Relaxed crystal structures

Ti5Zn2C3 (R-3m), relaxed in r2SCAN:
{"group": "R-3m", "cell": {"a": 3.056, "c": 48.248}, "sites": [["Ti", "3a", 0, 0, 0], ["Ti", "6c", 0, 0, 0.1906], ["Ti", "6c", 0, 0, 0.284], ["Zn", "6c", 0, 0, 0.0962], ["C", "3b", 0, 0, 0.5], ["C", "6c", 0, 0, 0.3603]]}

Ti6AlSi (P-6m2), relaxed in r2SCAN:
{"group": "P-6m2", "cell": {"a": 5.685, "c": 4.571}, "sites": [["Ti", "3j", 0.494, 0.506, 0], ["Ti", "3k", 0.8366, 0.1634, 0.5], ["Al", "1a", 0, 0, 0], ["Si", "1d", "1/3", "2/3", 0.5]]}
